Relaxed point defects in GeMg2Se4 (I-4)

Each is one defect in a periodic cell, named by the atoms that it adds and removes. Nearby atoms may have rearranged, and its site needn't be the most stable one. Unless it was free, the lattice is the bulk crystal's, which may come from another functional.

One Se vacancy (Ge8Mg16Se31, charge +2), relaxed in r2SCAN+rVV10:
55
Lattice="-11.2873 0 0 0 -11.2873 0 -5.6436 -5.6436 11.3328" pbc="T T T"
Ge -11.262 -5.663 0.001
Mg -2.844 -2.899 0.015
Ge -5.636 -0.057 0.003
Ge -5.567 -5.586 0.074
Mg -8.395 -2.933 0.129
Se -1.461 -6.912 1.361
Se -4.193 -10.159 1.459
Se -7.007 -6.802 1.528
Se -9.848 -4.538 1.528
Se -1.387 -1.172 1.476
Se -7.159 -1.117 1.481
Se -4.184 -4.4 1.579
Mg -5.615 -8.523 2.849
Mg -11.244 -2.882 2.889
Mg -5.679 -2.728 2.865
Mg -11.581 -8.108 3.231
Se -9.689 -12.644 4.215
Se -3.99 -12.631 4.203
Se -12.928 -9.949 4.244
Se -7.323 -9.9 4.179
Se -3.982 -7.053 4.174
Se -9.619 -6.959 4.245
Se -12.925 -4.254 4.229
Se -7.3 -4.214 4.178
Mg -5.649 -5.64 5.598
Ge -8.458 -14.075 5.67
Ge -2.844 -14.093 5.678
Mg -5.672 -11.27 5.658
Ge -8.467 -8.48 5.69
Ge -2.854 -8.478 5.693
Mg -11.275 -5.576 5.746
Mg -11.276 -11.3 5.752
Se -12.66 -7.31 7.137
Se -7.02 -7.252 7.112
Se -4.305 -4.008 7.103
Se -12.714 -12.924 7.193
Se -7.009 -12.92 7.15
Se -9.899 -9.638 7.177
Se -4.326 -9.613 7.151
Se -9.916 -3.915 7.177
Mg -8.555 -5.685 8.398
Mg -14.11 -5.62 8.38
Mg -8.458 -11.295 8.496
Mg -14.162 -11.232 8.463
Se -12.411 -15.601 9.774
Se -6.773 -15.575 9.768
Se -15.598 -7.198 9.828
Se -15.728 -12.763 9.861
Se -10.11 -12.698 9.898
Se -12.474 -9.88 9.902
Se -6.818 -9.868 9.876
Se -10.074 -7.134 9.883
Mg -13.581 -13.674 10.892
Ge -5.946 -6.085 10.931
Mg -8.502 -14.205 11.284

One Se vacancy (Ge8Mg16Se31, charge -2), loosely relaxed in r2SCAN+rVV10:
55
Lattice="-11.2873 0 0 0 -11.2873 0 -5.6436 -5.6436 11.3328" pbc="T T T"
Mg -2.816 -8.492 0.005
Ge -11.306 -5.632 0.045
Ge -5.672 -11.271 0.07
Ge -11.02 -10.936 0.115
Mg -8.473 -8.457 0.141
Mg -2.756 -2.713 0.118
Se -9.821 -4.42 1.443
Se -4.244 -4.421 1.442
Se -1.263 -1.112 1.415
Se -4.22 -10.092 1.525
Se -1.401 -6.883 1.514
Se -7.051 -6.809 1.501
Se -7.186 -1.189 1.458
Mg -11.195 -8.572 2.738
Mg -11.268 -2.767 2.795
Mg -5.719 -2.839 2.823
Mg -5.594 -8.408 2.91
Se -12.721 -10.012 3.972
Se -4.047 -12.668 4.109
Se -7.314 -9.889 4.131
Se -9.625 -7.07 4.082
Se -12.952 -4.218 4.081
Se -9.62 -12.736 4.212
Se -7.225 -4.307 4.244
Se -3.986 -7.087 4.284
Mg -11.33 -5.665 5.51
Mg -11.26 -11.296 5.571
Mg -5.69 -11.324 5.611
Ge -8.48 -8.471 5.641
Ge -2.835 -2.803 5.59
Mg -5.573 -5.703 5.689
Ge -8.453 -2.884 5.737
Ge -14.001 -8.651 5.827
Se -12.673 -12.913 7.06
Se -7.022 -12.863 7.143
Se -9.921 -9.664 7.104
Se -7.064 -7.297 7.139
Se -9.978 -4.151 7.076
Se -4.246 -3.957 7.106
Se -12.501 -7.062 7.191
Se -4.521 -9.908 7.275
Mg -14.245 -11.433 8.468
Mg -8.422 -11.229 8.487
Mg -8.541 -5.694 8.526
Mg -14.031 -5.57 8.452
Se -6.94 -15.514 9.848
Se -12.577 -9.931 9.796
Se -15.728 -6.911 9.805
Se -10.058 -12.689 9.863
Se -12.541 -15.429 10.005
Se -15.776 -12.834 10.012
Se -6.867 -9.817 9.958
Se -10.132 -7.101 9.979
Mg -14.185 -8.416 11.184
Ge -11.303 -11.264 11.295

One Se vacancy (Ge8Mg16Se31, charge +1, atomic moments summing to 0.6 μB), relaxed in r2SCAN+rVV10:
55
Lattice="-11.2873 0 0 0 -11.2873 0 -5.6436 -5.6436 11.3328" pbc="T T T"
Mg -8.473 -2.861 0.028
Mg -2.752 -2.818 0.009
Ge -5.57 -5.569 0.051
Se -1.452 -6.891 1.374
Se -4.208 -10.15 1.452
Se -7.013 -6.795 1.503
Se -9.845 -4.509 1.503
Se -4.172 -4.371 1.524
Se -1.397 -1.194 1.498
Se -7.161 -1.138 1.463
Mg -5.63 -8.518 2.827
Mg -5.68 -2.747 2.842
Mg -11.303 -2.87 2.852
Mg -11.541 -8.163 3.169
Se -9.695 -12.69 4.206
Se -4.016 -12.658 4.224
Se -12.939 -9.957 4.209
Se -7.332 -9.898 4.166
Se -4.007 -7.054 4.171
Se -9.634 -6.967 4.233
Se -12.932 -4.272 4.246
Se -7.278 -4.235 4.188
Mg -5.689 -11.275 5.648
Mg -5.652 -5.651 5.637
Ge -8.454 -14.096 5.669
Ge -2.859 -14.121 5.694
Mg -11.287 -11.323 5.71
Ge -8.475 -8.479 5.682
Ge -2.845 -8.48 5.668
Mg -11.277 -5.582 5.752
Se -7.016 -12.915 7.135
Se -9.909 -9.666 7.148
Se -4.316 -9.622 7.123
Se -12.661 -7.318 7.117
Se -7.033 -7.279 7.123
Se -4.292 -4.04 7.144
Se -12.716 -12.924 7.18
Se -9.883 -3.96 7.18
Mg -14.162 -5.728 8.45
Mg -8.473 -11.315 8.495
Mg -14.158 -11.23 8.458
Mg -8.491 -5.681 8.493
Se -12.434 -15.637 9.76
Se -6.829 -15.549 9.819
Se -15.716 -12.762 9.85
Se -15.744 -7.183 9.833
Se -10.125 -12.708 9.898
Se -12.489 -9.869 9.89
Se -6.818 -9.892 9.853
Se -10.082 -7.151 9.875
Mg -13.581 -13.698 10.876
Mg -8.474 -14.203 11.271
Ge -16.895 -11.303 11.325
Ge -16.891 -5.697 11.296
Ge -11.278 -5.712 11.329

One Ge vacancy (Ge7Mg16Se32, charge -4), relaxed in r2SCAN+rVV10:
55
Lattice="-11.2873 0 0 0 -11.2873 0 -5.6436 -5.6436 11.3328" pbc="T T T"
Ge -5.649 -11.281 0.005
Mg -8.569 -8.598 0.084
Mg -2.721 -2.688 0.079
Se -7.107 -6.841 1.419
Se -4.173 -4.449 1.423
Se -4.233 -10.068 1.477
Se -1.414 -6.846 1.47
Se -9.868 -4.436 1.46
Se -7.061 -1.229 1.461
Se -9.764 -10.095 1.558
Se -1.535 -1.189 1.557
Mg -11.131 -8.494 2.71
Mg -11.44 -2.784 2.697
Mg -5.687 -8.439 2.799
Mg -5.601 -2.848 2.792
Se -9.636 -12.739 4.079
Se -12.943 -9.823 4.089
Se -4.062 -12.693 4.24
Se -7.236 -9.871 4.247
Se -9.657 -6.999 4.236
Se -12.916 -4.273 4.234
Se -4.116 -7.005 4.27
Se -7.173 -4.278 4.267
Mg -11.287 -11.286 5.445
Ge -14.091 -8.454 5.644
Ge -8.481 -2.825 5.635
Ge -14.11 -14.115 5.686
Mg -5.649 -11.29 5.679
Ge -8.468 -8.449 5.695
Mg -11.289 -5.64 5.663
Mg -5.642 -5.643 5.89
Se -7.052 -12.901 7.1
Se -12.639 -12.823 7.057
Se -9.923 -9.763 7.061
Se -4.222 -9.695 7.089
Se -12.633 -7.277 7.098
Se -9.919 -4.023 7.092
Se -7.082 -7.313 7.248
Se -4.184 -3.986 7.238
Mg -14.078 -11.252 8.52
Mg -8.49 -11.341 8.525
Mg -14.12 -5.773 8.611
Mg -8.434 -5.518 8.616
Se -6.807 -15.491 9.797
Se -15.763 -7.1 9.757
Se -12.477 -15.495 9.859
Se -10.056 -12.761 9.931
Se -15.71 -12.692 9.858
Se -6.876 -9.877 9.855
Se -12.508 -9.827 9.914
Se -10.104 -7.062 9.861
Mg -14.272 -8.338 11.229
Mg -8.292 -14.247 11.258
Ge -11.283 -11.288 11.33
Ge -5.648 -11.283 11.327

One Ge vacancy (Ge7Mg16Se32, charge -3, atomic moments summing to 0.6 μB), relaxed in r2SCAN+rVV10:
55
Lattice="-11.2873 0 0 0 -11.2873 0 -5.6436 -5.6436 11.3328" pbc="T T T"
Ge -5.649 -11.286 0.009
Ge -0.002 -5.639 0.003
Mg -8.571 -8.623 0.063
Mg -2.709 -2.654 0.056
Se -7.108 -6.843 1.41
Se -4.164 -4.437 1.414
Se -4.245 -10.066 1.483
Se -1.417 -6.862 1.46
Se -9.862 -4.423 1.456
Se -7.052 -1.237 1.467
Se -9.749 -10.168 1.584
Se -1.521 -1.099 1.561
Mg -11.181 -8.538 2.71
Mg -11.383 -2.734 2.693
Mg -5.683 -8.431 2.808
Mg -5.615 -2.866 2.801
Se -9.62 -12.713 4.114
Se -12.954 -9.851 4.117
Se -4.068 -12.693 4.227
Se -7.241 -9.881 4.238
Se -9.668 -7.034 4.196
Se -12.91 -4.232 4.185
Se -4.088 -7.008 4.255
Se -7.202 -4.284 4.261
Mg -11.286 -11.287 5.498
Mg -11.291 -5.635 5.614
Mg -5.647 -11.292 5.696
Ge -14.095 -8.457 5.653
Ge -8.474 -8.453 5.679
Ge -8.476 -2.825 5.65
Ge -2.823 -2.825 5.669
Mg -5.64 -5.65 5.845
Se -7.041 -12.925 7.137
Se -12.65 -12.849 7.069
Se -9.917 -9.737 7.075
Se -4.235 -9.671 7.121
Se -12.622 -7.271 7.081
Se -9.935 -4.021 7.082
Se -7.092 -7.295 7.219
Se -4.175 -4.013 7.208
Mg -14.094 -11.281 8.519
Mg -8.474 -11.308 8.524
Mg -14.091 -5.768 8.582
Mg -8.466 -5.528 8.58
Se -6.826 -15.604 9.898
Se -12.469 -15.495 9.861
Se -15.734 -12.718 9.868
Se -10.064 -12.74 9.903
Se -6.848 -9.853 9.865
Se -12.505 -9.842 9.889
Se -10.109 -7.068 9.862
Se -15.75 -6.988 9.857
Mg -14.231 -8.347 11.231
Mg -8.347 -14.237 11.26
Ge -11.281 -11.283 11.322

One interstitial Se atom (Ge8Mg16Se33, charge -2), relaxed in r2SCAN+rVV10:
57
Lattice="-11.2873 0 0 0 -11.2873 0 -5.6436 -5.6436 11.3328" pbc="T T T"
Ge -11.269 -11.232 0.083
Mg -8.505 -2.872 0.12
Se -4.221 -10.103 1.424
Se -1.489 -6.867 1.434
Se -1.474 -1.235 1.365
Se -9.788 -10 1.461
Se -9.954 -4.509 1.53
Se -6.99 -1.244 1.475
Se -7.407 -7.103 1.637
Se -5.345 -5.511 1.635
Se -3.331 -3.801 1.88
Mg -5.787 -8.573 2.788
Mg -11.275 -8.431 2.826
Mg -11.549 -2.958 2.825
Mg -5.457 -2.871 2.785
Se -4.035 -7.16 4.13
Se -7.249 -4.221 4.135
Se -9.804 -12.785 4.171
Se -12.86 -9.949 4.191
Se -7.319 -10.017 4.286
Se -9.722 -7.04 4.335
Se -4.004 -12.679 4.381
Se -12.818 -4.368 4.548
Ge -2.835 -8.542 5.646
Mg -5.636 -5.695 5.556
Ge -8.489 -2.864 5.622
Mg -11.311 -11.362 5.723
Ge -8.478 -8.519 5.7
Ge -14.133 -14.166 5.814
Mg -5.666 -11.322 5.758
Mg -11.235 -5.756 5.955
Se -7.006 -13.031 7.1
Se -4.301 -9.657 7.133
Se -7.006 -7.284 7.114
Se -9.865 -9.755 7.173
Se -12.702 -7.44 7.186
Se -4.308 -4.157 7.186
Se -9.838 -4.027 7.193
Se -12.702 -12.949 7.26
Mg -8.418 -11.45 8.476
Mg -14.19 -11.295 8.521
Mg -14.135 -5.8 8.509
Mg -8.361 -5.607 8.502
Se -10.167 -12.771 9.701
Se -6.738 -9.944 9.723
Se -10.113 -7.01 9.723
Se -12.499 -15.577 9.773
Se -15.806 -12.786 9.815
Se -6.841 -15.468 9.924
Se -12.741 -9.827 9.861
Se -15.75 -7.085 9.978
Ge -10.503 -10.492 10.655
Mg -8.436 -8.475 11.023
Mg -14.073 -14.118 11.195
Mg -8.588 -14.045 11.258
Ge -5.662 -11.339 11.314
Ge -11.282 -5.658 11.288

One interstitial Se atom (Ge8Mg16Se33, charge -1, atomic moments summing to 0.6 μB), loosely relaxed in r2SCAN+rVV10:
57
Lattice="-11.2873 0 0 0 -11.2873 0 -5.6436 -5.6436 11.3328" pbc="T T T"
Ge -11.265 -11.245 0.072
Mg -8.473 -2.847 0.052
Se -4.211 -10.121 1.43
Se -9.789 -10.031 1.445
Se -1.424 -6.841 1.464
Se -9.834 -4.518 1.49
Se -7.036 -1.203 1.456
Se -1.383 -1.187 1.499
Se -3.66 -3.986 1.633
Se -7.669 -7.433 1.666
Se -5.858 -5.85 1.688
Mg -5.781 -8.634 2.815
Mg -11.226 -8.428 2.849
Mg -11.312 -2.907 2.849
Mg -5.551 -2.817 2.811
Se -4.059 -7.173 4.131
Se -9.706 -12.712 4.213
Se -12.849 -9.93 4.188
Se -7.267 -4.219 4.172
Se -4.015 -12.645 4.299
Se -12.884 -4.297 4.328
Se -7.31 -10.009 4.369
Se -9.713 -7.031 4.384
Ge -2.817 -8.521 5.64
Mg -5.636 -5.696 5.574
Ge -14.122 -14.122 5.719
Mg -11.281 -11.315 5.719
Ge -8.46 -2.831 5.676
Mg -5.637 -11.328 5.796
Ge -8.474 -8.5 5.769
Mg -11.303 -5.655 5.836
Se -12.687 -7.364 7.136
Se -4.265 -4.111 7.128
Se -6.975 -13.026 7.171
Se -12.686 -12.942 7.196
Se -9.882 -9.724 7.229
Se -4.249 -9.652 7.15
Se -6.991 -7.262 7.159
Se -9.884 -3.992 7.181
Mg -8.411 -11.409 8.489
Mg -14.103 -11.268 8.522
Mg -14.14 -5.779 8.469
Mg -8.401 -5.587 8.488
Se -12.422 -15.616 9.708
Se -10.107 -12.775 9.768
Se -15.795 -12.731 9.758
Se -6.765 -9.91 9.782
Se -12.608 -9.709 9.774
Se -10.04 -7.065 9.776
Se -6.836 -15.476 9.933
Se -15.761 -7.076 9.944
Ge -10.652 -10.669 10.928
Mg -14.156 -14.264 11.006
Mg -8.251 -8.299 11.144
Mg -8.52 -14.06 11.33
Ge -16.91 -11.319 11.317
Ge -11.255 -5.688 11.284

One interstitial Mg atom (Ge8Mg17Se32, charge +2), loosely relaxed in r2SCAN+rVV10:
57
Lattice="-11.2873 0 0 0 -11.2873 0 -5.6436 -5.6436 11.3328" pbc="T T T"
Se -1.341 -7.038 1.339
Se -4.302 -4.252 1.331
Se -7.125 -1.175 1.444
Se -9.802 -10.122 1.456
Se -4.207 -10.145 1.461
Se -7.068 -6.801 1.481
Se -9.853 -4.488 1.485
Se -1.433 -1.149 1.454
Mg -5.718 -8.56 2.761
Mg -2.823 -5.644 2.829
Mg -11.208 -2.729 2.759
Mg -11.19 -8.555 2.901
Mg -5.743 -2.743 2.894
Se -3.986 -12.682 4.174
Se -9.642 -12.633 4.207
Se -12.954 -9.892 4.188
Se -7.296 -9.932 4.21
Se -9.622 -7.036 4.206
Se -7.321 -4.251 4.204
Se -4.212 -7.119 4.329
Se -12.722 -4.164 4.327
Ge -8.472 -14.075 5.683
Ge -2.878 -14.065 5.73
Mg -11.301 -11.297 5.672
Mg -5.631 -11.285 5.665
Ge -14.059 -8.505 5.738
Ge -8.465 -8.495 5.688
Mg -11.153 -5.7 5.777
Mg -5.785 -5.589 5.776
Se -6.996 -12.924 7.138
Se -9.928 -9.662 7.139
Se -12.673 -12.935 7.156
Se -4.26 -9.652 7.153
Se -12.655 -7.276 7.164
Se -7.044 -7.325 7.189
Se -9.883 -3.967 7.182
Se -4.267 -4.024 7.152
Mg -14.111 -11.293 8.497
Mg -8.462 -11.293 8.457
Mg -14.107 -5.647 8.529
Mg -8.462 -5.641 8.497
Se -6.789 -15.506 9.809
Se -15.752 -12.722 9.844
Se -10.091 -12.724 9.842
Se -12.473 -9.847 9.832
Se -6.847 -9.849 9.842
Se -10.145 -7.054 9.809
Se -12.485 -15.47 9.857
Se -15.745 -7.098 9.855
Mg -8.523 -14.246 11.224
Mg -8.411 -8.326 11.217
Ge -16.901 -16.92 11.313
Mg -14.112 -14.094 11.331
Ge -11.336 -11.331 11.259
Ge -16.888 -11.237 11.269
Mg -14.109 -8.482 11.321
Ge -11.321 -5.647 11.313

One interstitial Mg atom (Ge8Mg17Se32, charge +1, atomic moments summing to 0.6 μB), loosely relaxed in r2SCAN+rVV10:
57
Lattice="-11.2873 0 0 0 -11.2873 0 -5.6436 -5.6436 11.3328" pbc="T T T"
Ge -11.248 -11.282 -0.001
Se -1.361 -7.027 1.331
Se -4.221 -10.126 1.441
Se -4.214 -4.112 1.421
Se -7.127 -1.167 1.438
Se -9.796 -10.099 1.454
Se -7.209 -6.906 1.507
Se -9.866 -4.489 1.479
Se -1.434 -1.156 1.462
Mg -5.79 -8.577 2.731
Mg -2.814 -5.585 2.828
Mg -11.224 -2.742 2.761
Mg -11.181 -8.529 2.88
Mg -5.692 -2.68 2.905
Se -9.663 -12.638 4.218
Se -3.97 -12.624 4.228
Se -12.926 -9.884 4.184
Se -9.623 -7.034 4.222
Se -7.3 -4.219 4.17
Se -7.287 -9.965 4.253
Se -4.213 -7.134 4.276
Se -12.703 -4.16 4.37
Ge -8.464 -14.08 5.675
Ge -2.875 -14.05 5.749
Mg -11.303 -11.291 5.702
Mg -5.623 -11.277 5.716
Ge -14.065 -8.5 5.715
Ge -8.462 -8.501 5.693
Mg -5.78 -5.598 5.724
Mg -11.148 -5.717 5.793
Se -6.99 -12.938 7.138
Se -4.269 -4.051 7.135
Se -12.673 -12.935 7.186
Se -9.911 -9.663 7.157
Se -4.253 -9.628 7.155
Se -12.668 -7.279 7.152
Se -7.031 -7.312 7.173
Se -9.865 -3.992 7.166
Mg -14.103 -11.264 8.517
Mg -8.469 -11.33 8.477
Mg -14.122 -5.674 8.53
Mg -8.443 -5.641 8.502
Se -10.085 -12.812 9.72
Se -12.498 -15.488 9.829
Se -6.782 -15.516 9.82
Se -15.773 -12.707 9.824
Se -12.488 -9.859 9.835
Se -6.861 -9.84 9.829
Se -10.135 -7.051 9.802
Se -15.741 -7.115 9.872
Mg -8.549 -14.225 11.17
Mg -8.408 -8.318 11.24
Mg -14.131 -14.108 11.301
Ge -11.3 -11.387 11.313
Ge -5.619 -11.229 11.259
Mg -14.08 -8.509 11.305
Ge -11.326 -5.646 11.299

One interstitial Ge atom (Ge9Mg16Se32, charge +4), loosely relaxed in r2SCAN+rVV10:
57
Lattice="-11.2873 0 0 0 -11.2873 0 -5.6436 -5.6436 11.3328" pbc="T T T"
Se -9.801 -10.089 1.447
Se -1.406 -6.979 1.427
Se -4.242 -4.308 1.412
Se -7.134 -1.204 1.434
Se -4.22 -10.189 1.498
Se -7.098 -6.792 1.487
Se -9.819 -4.497 1.492
Se -1.421 -1.101 1.492
Mg -5.74 -8.569 2.708
Mg -11.178 -2.712 2.697
Ge -2.824 -5.644 2.82
Mg -11.163 -8.594 2.974
Mg -5.778 -2.707 2.959
Se -3.978 -12.657 4.161
Se -9.679 -12.638 4.212
Se -12.96 -9.928 4.186
Se -7.255 -9.925 4.213
Se -9.573 -7.047 4.169
Se -12.789 -4.242 4.247
Se -7.373 -4.244 4.167
Se -4.13 -7.044 4.259
Ge -8.49 -14.067 5.677
Mg -11.3 -11.319 5.7
Mg -5.626 -11.269 5.684
Ge -8.444 -8.503 5.682
Ge -2.99 -14.045 5.762
Ge -13.933 -8.533 5.785
Mg -11.083 -5.764 5.759
Mg -5.853 -5.53 5.755
Se -12.692 -13.006 7.141
Se -6.994 -12.939 7.129
Se -9.923 -9.649 7.132
Se -4.24 -9.584 7.141
Se -12.601 -7.254 7.199
Se -7.014 -7.32 7.165
Se -9.916 -3.971 7.155
Se -4.314 -4.047 7.171
Mg -8.46 -11.295 8.429
Mg -14.114 -11.301 8.488
Mg -8.464 -5.64 8.491
Mg -14.109 -5.645 8.557
Se -6.797 -15.484 9.835
Se -10.063 -12.768 9.825
Se -12.418 -9.876 9.839
Se -6.881 -9.802 9.826
Se -10.143 -7.071 9.834
Se -12.472 -15.461 9.855
Se -15.817 -12.695 9.859
Se -15.763 -7.102 9.852
Mg -8.578 -14.315 11.245
Ge -11.357 -11.441 11.226
Ge -16.866 -11.117 11.234
Mg -8.36 -8.252 11.239
Ge -16.891 -16.911 11.315
Mg -14.127 -14.088 11.306
Mg -14.096 -8.486 11.29
Ge -11.337 -5.651 11.317

One interstitial Ge atom (Ge9Mg16Se32, charge +2), loosely relaxed in r2SCAN+rVV10:
57
Lattice="-11.2873 0 0 0 -11.2873 0 -5.6436 -5.6436 11.3328" pbc="T T T"
Mg -8.491 -2.801 0.004
Ge -5.675 -0.026 0.014
Se -1.277 -6.995 1.343
Se -4.307 -4.295 1.345
Se -9.815 -10.104 1.447
Se -4.223 -10.144 1.49
Se -7.102 -6.778 1.477
Se -9.841 -4.453 1.49
Se -7.102 -1.216 1.482
Se -1.418 -1.143 1.473
Ge -3.713 -6.666 1.9
Mg -5.793 -8.599 2.823
Mg -11.328 -2.833 2.841
Mg -11.185 -8.556 2.937
Mg -5.728 -2.765 2.979
Se -9.702 -12.68 4.185
Se -4.001 -12.668 4.208
Se -7.363 -9.969 4.24
Se -12.978 -9.882 4.169
Se -9.632 -7.019 4.211
Se -12.964 -4.303 4.179
Se -7.344 -4.261 4.236
Se -4.239 -7.073 4.384
Ge -8.526 -14.08 5.692
Mg -11.313 -11.293 5.653
Mg -5.652 -11.299 5.687
Ge -14.045 -8.487 5.737
Ge -8.497 -8.479 5.701
Mg -11.273 -5.616 5.659
Ge -2.825 -2.837 5.67
Mg -5.791 -5.511 5.85
Se -12.654 -12.942 7.119
Se -9.962 -9.653 7.144
Se -4.276 -9.62 7.135
Se -12.641 -7.253 7.149
Se -7.042 -12.94 7.151
Se -7.056 -7.32 7.187
Se -9.941 -3.991 7.165
Se -4.245 -3.966 7.188
Mg -14.143 -11.327 8.417
Mg -8.481 -11.276 8.448
Mg -8.523 -5.671 8.479
Mg -14.101 -5.63 8.517
Se -6.806 -15.549 9.782
Se -15.766 -12.721 9.833
Se -12.562 -9.813 9.767
Se -6.84 -9.83 9.815
Se -15.736 -7.089 9.843
Se -12.464 -15.489 9.88
Se -10.084 -12.689 9.885
Se -10.138 -7.097 9.865
Mg -8.491 -14.299 11.208
Ge -11.438 -11.266 11.199
Ge -16.845 -11.177 11.244
Mg -8.36 -8.334 11.248
Mg -14.118 -14.099 11.313
Ge -16.899 -5.645 11.312

One interstitial Ge atom (Ge9Mg16Se32, charge +3, atomic moments summing to 0.7 μB), relaxed in r2SCAN+rVV10:
57
Lattice="-11.2873 0 0 0 -11.2873 0 -5.6436 -5.6436 11.3328" pbc="T T T"
Se -1.317 -7.059 1.319
Se -4.311 -4.239 1.334
Se -9.793 -10.109 1.446
Se -7.132 -1.19 1.437
Se -4.214 -10.166 1.48
Se -7.084 -6.791 1.484
Se -9.837 -4.5 1.482
Se -1.424 -1.122 1.472
Mg -5.74 -8.572 2.731
Mg -11.184 -2.717 2.721
Ge -2.818 -5.66 2.818
Mg -11.168 -8.589 2.943
Mg -5.769 -2.716 2.94
Se -3.979 -12.666 4.171
Se -9.665 -12.629 4.214
Se -12.969 -9.902 4.189
Se -7.278 -9.937 4.216
Se -9.597 -7.043 4.189
Se -7.355 -4.246 4.188
Se -4.223 -7.117 4.347
Se -12.722 -4.165 4.33
Ge -8.488 -14.067 5.682
Mg -11.309 -11.3 5.688
Mg -5.627 -11.28 5.681
Ge -8.455 -8.502 5.686
Ge -2.924 -14.044 5.754
Ge -14.015 -8.522 5.772
Mg -11.112 -5.739 5.781
Mg -5.834 -5.543 5.785
Se -7 -12.933 7.136
Se -9.928 -9.653 7.136
Se -12.674 -12.963 7.16
Se -4.26 -9.629 7.163
Se -12.638 -7.268 7.183
Se -7.033 -7.326 7.182
Se -9.899 -3.968 7.176
Se -4.285 -4.027 7.164
Mg -8.464 -11.293 8.443
Mg -14.101 -11.289 8.49
Mg -14.109 -5.644 8.543
Mg -8.462 -5.642 8.495
Se -6.788 -15.498 9.813
Se -15.76 -12.714 9.83
Se -10.082 -12.739 9.834
Se -12.446 -9.85 9.828
Se -6.86 -9.832 9.83
Se -10.141 -7.061 9.821
Se -12.475 -15.469 9.856
Se -15.753 -7.101 9.851
Mg -8.559 -14.293 11.215
Ge -11.353 -11.376 11.239
Ge -16.863 -11.191 11.23
Mg -8.374 -8.284 11.219
Ge -16.893 -16.916 11.311
Mg -14.112 -14.089 11.315
Mg -14.105 -8.486 11.304
Ge -11.327 -5.651 11.315

One interstitial Ge atom (Ge9Mg16Se32, charge +1, atomic moments summing to 0.6 μB), relaxed in r2SCAN+rVV10:
57
Lattice="-11.2873 0 0 0 -11.2873 0 -5.6436 -5.6436 11.3328" pbc="T T T"
Ge -5.669 -0.03 0.028
Se -9.837 -10.075 1.429
Se -1.388 -6.976 1.393
Se -7.187 -6.777 1.436
Se -4.279 -4.328 1.372
Se -4.246 -10.109 1.504
Se -9.78 -4.341 1.482
Se -7.117 -1.216 1.48
Se -1.437 -1.135 1.457
Ge -3.783 -6.804 1.985
Mg -5.879 -8.569 2.785
Mg -11.309 -2.807 2.816
Mg -11.275 -8.552 2.9
Mg -5.723 -2.789 2.931
Se -9.698 -12.669 4.202
Se -4.022 -12.677 4.207
Se -12.958 -9.93 4.221
Se -9.667 -7.051 4.193
Se -12.949 -4.289 4.165
Se -7.332 -4.258 4.239
Se -7.362 -9.977 4.255
Se -4.27 -7.115 4.399
Mg -11.274 -5.621 5.645
Ge -8.521 -14.083 5.692
Mg -11.282 -11.291 5.692
Mg -5.642 -11.295 5.708
Ge -8.503 -8.479 5.697
Ge -14.098 -2.829 5.658
Ge -14.039 -8.509 5.757
Mg -5.781 -5.506 5.834
Se -12.633 -12.957 7.118
Se -7.047 -12.937 7.155
Se -9.939 -9.65 7.169
Se -4.26 -9.638 7.168
Se -12.626 -7.253 7.155
Se -7.058 -7.301 7.165
Se -9.937 -4.008 7.156
Se -4.225 -3.98 7.167
Mg -14.09 -11.322 8.432
Mg -8.458 -11.267 8.5
Mg -8.508 -5.664 8.488
Mg -14.086 -5.629 8.511
Se -15.725 -12.722 9.746
Se -6.815 -15.523 9.789
Se -12.518 -9.802 9.773
Se -6.815 -9.807 9.793
Se -15.743 -7.065 9.823
Se -12.458 -15.501 9.876
Se -10.095 -12.7 9.882
Se -10.109 -7.084 9.875
Mg -8.485 -14.27 11.246
Mg -14.145 -14.091 11.244
Ge -11.417 -11.267 11.232
Mg -8.356 -8.385 11.242
Ge -16.807 -11.195 11.263
Mg -14.118 -8.421 11.299
Ge -16.91 -5.636 11.304

Se in place of one Mg atom (Ge8Mg15Se33, charge +2), relaxed in r2SCAN+rVV10:
56
Lattice="-11.2873 0 0 0 -11.2873 0 -5.6436 -5.6436 11.3328" pbc="T T T"
Mg -8.439 -2.849 0.006
Mg -2.854 -2.796 0.02
Ge -5.665 0 0.001
Se -9.798 -10.145 1.473
Se -4.221 -10.133 1.489
Se -7.062 -6.811 1.472
Se -1.453 -6.819 1.53
Se -9.833 -4.464 1.504
Se -4.164 -4.486 1.486
Se -7.114 -1.18 1.478
Se -1.446 -1.18 1.493
Se -11.262 -8.474 2.818
Mg -5.64 -8.464 2.816
Mg -11.287 -2.818 2.848
Mg -5.644 -2.834 2.842
Se -9.575 -6.914 4.132
Se -9.641 -12.684 4.191
Se -4.017 -12.642 4.21
Se -13.045 -9.988 4.172
Se -7.292 -9.892 4.167
Se -4.011 -7.021 4.176
Se -7.301 -4.289 4.21
Se -12.953 -4.228 4.183
Ge -14.113 -14.087 5.683
Mg -11.257 -11.325 5.67
Mg -5.684 -11.293 5.673
Ge -8.423 -8.474 5.667
Ge -2.88 -8.437 5.684
Mg -11.351 -5.595 5.667
Mg -5.616 -5.623 5.669
Ge -8.481 -2.833 5.683
Se -12.667 -12.911 7.148
Se -7.032 -12.944 7.147
Se -4.281 -9.656 7.143
Se -9.921 -9.613 7.092
Se -12.651 -7.315 7.107
Se -7.019 -7.261 7.128
Se -9.92 -4.029 7.136
Se -4.256 -3.994 7.147
Mg -14.107 -11.285 8.512
Mg -8.482 -11.286 8.461
Mg -14.103 -5.658 8.469
Mg -8.479 -5.644 8.511
Se -12.499 -15.505 9.86
Se -6.814 -15.48 9.87
Se -15.773 -12.733 9.879
Se -10.074 -12.719 9.873
Se -12.456 -9.853 9.856
Se -6.873 -9.863 9.899
Se -15.735 -7.098 9.871
Se -10.122 -7.076 9.866
Mg -8.519 -14.184 11.325
Mg -14.05 -14.044 11.305
Ge -11.269 -11.283 11.328
Ge -16.875 -11.235 11.32
Ge -5.699 -5.7 11.299
